Relaxed structures from a DFT study of these cases:
- rutile TiO2 with 1 Sc for Ti and 1 interstitial H in 8 formula units; lowest arrangement found, stress-free
- anatase TiO2 with 1 Sc for Ti and 1 interstitial H in 8 formula units; lowest arrangement found, stress-free

They can include metastable forms, forms that only their symmetry keeps from distorting, and reference structures, such as a clean host or a free molecule. Many lattices were held, and may come from another functional. Learned potentials proposed many of the starting structures, and made any amorphous part.

A crystal, started in the rutile structure (1 H, 16 O, 1 Sc and 7 Ti atoms), loosely relaxed in PBEsol with the lattice free:
25
Lattice="4.6981 4.5819 0.0012 4.6839 -4.5675 0.0022 -4.6932 -0.0065 -5.9562" pbc="T T T"
O -1.485 -1.352 -5.921
Ti -0.094 0.023 -5.937
O 1.546 1.26 -5.924
O 0.81 -0.908 -4.458
O -0.83 0.925 -4.461
Ti 2.457 2.163 -4.528
O 0.877 3.637 -4.461
Sc 2.321 -2.28 -4.424
O 3.864 0.945 -4.448
Ti -0.044 -0.09 -3.004
Ti 4.76 -0.06 -2.956
O 1.482 1.345 -3.006
O 3.22 3.219 -2.989
O 1.454 -3.256 -2.835
O 3.256 -1.312 -2.846
Ti 2.308 2.211 -1.618
O 3.856 -3.628 -1.484
Ti 2.445 -2.358 -1.515
O 0.873 -0.957 -1.487
O 5.56 -0.936 -1.464
O 3.813 0.982 -1.442
O 7.828 -1.122 -0.082
H 7.22 -0.33 -0.119
O 1.495 1.34 -0.098
Ti 0.23 -0.005 -0.035

A crystal, started in the rutile structure (ScTi7HO16), loosely relaxed in PBEsol with the lattice free:
{"group": "Cm", "cell": {"a": 9.133, "b": 11.927, "c": 6.487, "beta": 133.58}, "sites": [["H", "2a", 0.4639, 0.5, 0.5185], ["O", "2a", 0.0415, 0, 0.3131], ["O", "2a", 0.0462, 0.5, 0.3029], ["O", "2a", 0.4178, 0, 0.6473], ["O", "2a", 0.4381, 0.5, 0.6449], ["O", "4b", 0.0376, 0.2473, 0.2894], ["O", "4b", 0.2224, 0.1232, 0.1625], ["O", "4b", 0.2225, 0.3663, 0.1638], ["O", "4b", 0.244, 0.3647, 0.7819], ["O", "4b", 0.2477, 0.1228, 0.7977], ["O", "4b", 0.4268, 0.2487, 0.6593], ["Sc", "2a", 0.2294, 0.5, 0.961], ["Ti", "2a", 0.2575, 0, 0.0235], ["Ti", "4b", 0.2175, 0.2507, 0.9613], ["Ti", "4b", 0.2181, 0.3639, 0.4597], ["Ti", "4b", 0.2331, 0.1213, 0.4916]]}

A crystal, started in the rutile structure (1 H, 16 O, 1 Sc and 7 Ti atoms), loosely relaxed in PBEsol with the lattice free:
25
Lattice="4.6899 4.5593 -0.0027 4.7013 -4.571 0.0069 -4.6984 0.0121 -5.9657" pbc="T T T"
O -1.553 -1.377 -5.947
O 3.179 -1.357 -5.947
Ti -4.594 -0.002 -5.87
O -3.238 1.305 -5.932
O 3.767 0.917 -4.568
O 0.857 3.548 -4.559
Ti 2.277 2.11 -4.498
Ti 2.417 -2.317 -4.445
O 0.83 -0.979 -4.448
O -0.902 0.9 -4.436
Ti 0.003 -0.09 -3.076
O 1.479 -3.249 -2.966
O 3.095 -1.408 -2.961
Sc 4.643 -0.068 -2.956
O 1.464 1.298 -2.974
O 3.186 3.201 -2.94
O 3.901 -3.469 -1.496
H 4.502 -2.665 -1.483
Ti 2.106 -2.313 -1.51
O 0.784 -0.965 -1.495
Ti 2.425 2.292 -1.466
O 5.479 -1.123 -1.364
O 3.771 0.917 -1.354
Ti 4.547 -0.172 -0.018
O 6.14 1.268 -0.007

A crystal, started in the rutile structure (ScTi7HO16), loosely relaxed in PBEsol with the lattice free:
{"group": "Cm", "cell": {"a": 9.123, "b": 11.919, "c": 6.465, "beta": 133.39}, "sites": [["H", "2a", 0.1485, 0, 0.9691], ["O", "2a", 0.0501, 0.5, 0.1603], ["O", "2a", 0.0674, 0, 0.1681], ["O", "2a", 0.1705, 0, 0.8376], ["O", "2a", 0.1812, 0.5, 0.8195], ["O", "4b", 0.0667, 0.2506, 0.1797], ["O", "4b", 0.1784, 0.2496, 0.8119], ["O", "4b", 0.3595, 0.1221, 0.6832], ["O", "4b", 0.3604, 0.3664, 0.6828], ["O", "4b", 0.3839, 0.3637, 0.3036], ["O", "4b", 0.3846, 0.1223, 0.3154], ["Sc", "2a", 0.3549, 0.5, 0.464], ["Ti", "2a", 0.3922, 0, 0.5299], ["Ti", "4b", 0.3814, 0.3751, 0.9968], ["Ti", "4b", 0.3872, 0.1315, 0.0142], ["Ti", "4b", 0.3936, 0.2502, 0.514]]}

A crystal, started in the rutile structure (1 H, 16 O, 1 Sc and 7 Ti atoms), relaxed in PBEsol with the lattice free:
25
Lattice="4.7599 4.6339 0.0025 4.6333 -4.5078 -0.0084 -4.6927 -0.0701 -5.96" pbc="T T T"
O -1.545 -1.395 -5.959
Ti -4.584 -0.036 -5.957
O 0.841 -0.971 -4.605
O -0.91 0.952 -4.59
Ti 2.336 -2.134 -4.53
O 3.836 0.985 -4.455
Ti 2.406 2.353 -4.355
O 0.928 3.631 -4.449
O 1.429 -3.185 -2.988
O 3.172 -1.321 -3.003
Sc 0.009 0.002 -2.984
Ti 4.784 0.197 -2.98
O 1.531 1.405 -2.976
O 3.222 3.232 -2.968
Ti 2.383 -2.217 -1.572
O 5.522 -0.87 -1.531
O 3.819 0.992 -1.522
Ti 2.288 2.346 -1.488
O 3.746 -3.555 -1.374
O 0.881 -0.995 -1.355
O 7.832 -1.175 -0.024
Ti 4.472 0.009 -0.006
H 6.857 0.468 -0.007
O 6.251 1.259 -0.004
O 1.495 1.369 -0.018

A crystal, started in the rutile structure (1 H, 16 O, 1 Sc and 7 Ti atoms), relaxed in r2SCAN+rVV10 with the lattice free:
25
Lattice="4.7473 4.6261 0.0027 4.6286 -4.508 -0.0079 -4.6846 -0.0658 -5.9807" pbc="T T T"
O -1.538 -1.389 -5.98
Ti -4.587 -0.051 -5.979
H 2.143 0.422 -5.983
O 1.546 1.2 -5.982
O 0.844 -0.97 -4.621
O -0.909 0.953 -4.606
Ti 2.326 -2.147 -4.548
O 3.828 0.982 -4.47
O 0.923 3.627 -4.466
Ti 2.408 2.352 -4.368
O 1.43 -3.186 -2.999
O 3.171 -1.32 -3.014
Sc 0.011 0.005 -2.995
Ti 4.767 0.182 -2.99
O 1.53 1.404 -2.985
O 3.213 3.231 -2.977
Ti 2.385 -2.216 -1.581
O 5.515 -0.872 -1.532
O 3.812 0.988 -1.525
Ti 2.284 2.337 -1.492
O 3.74 -3.554 -1.379
O 0.882 -0.996 -1.362
O 7.83 -1.189 -0.021
Ti 4.467 0.007 -0.006
O 1.49 1.364 -0.021

A crystal, started in the rutile structure (1 H, 16 O, 1 Sc and 7 Ti atoms), relaxed in LDA with the lattice free:
25
Lattice="4.7151 4.5556 0.0026 4.6092 -4.4518 -0.0076 -4.6589 -0.0585 -5.9153" pbc="T T T"
O -1.547 -1.348 -5.914
Ti -4.57 -0.043 -5.912
O 0.822 -0.967 -4.57
O -0.885 0.974 -4.555
Ti 2.302 -2.13 -4.485
O 3.815 0.984 -4.421
O 0.896 3.558 -4.414
Ti 2.393 2.313 -4.334
O 1.438 -3.154 -2.972
O 3.149 -1.277 -2.979
Sc 0.009 0.008 -2.961
Ti 4.725 0.147 -2.959
O 1.531 1.368 -2.951
O 3.177 3.205 -2.944
Ti 2.364 -2.194 -1.56
O 5.469 -0.878 -1.513
O 3.802 0.998 -1.51
Ti 2.278 2.3 -1.479
O 3.743 -3.488 -1.365
O 0.861 -1 -1.347
O 7.759 -1.131 -0.019
Ti 4.454 0.012 -0.008
H 6.826 0.397 -0.009
O 6.224 1.205 -0.007
O 1.495 1.334 -0.012
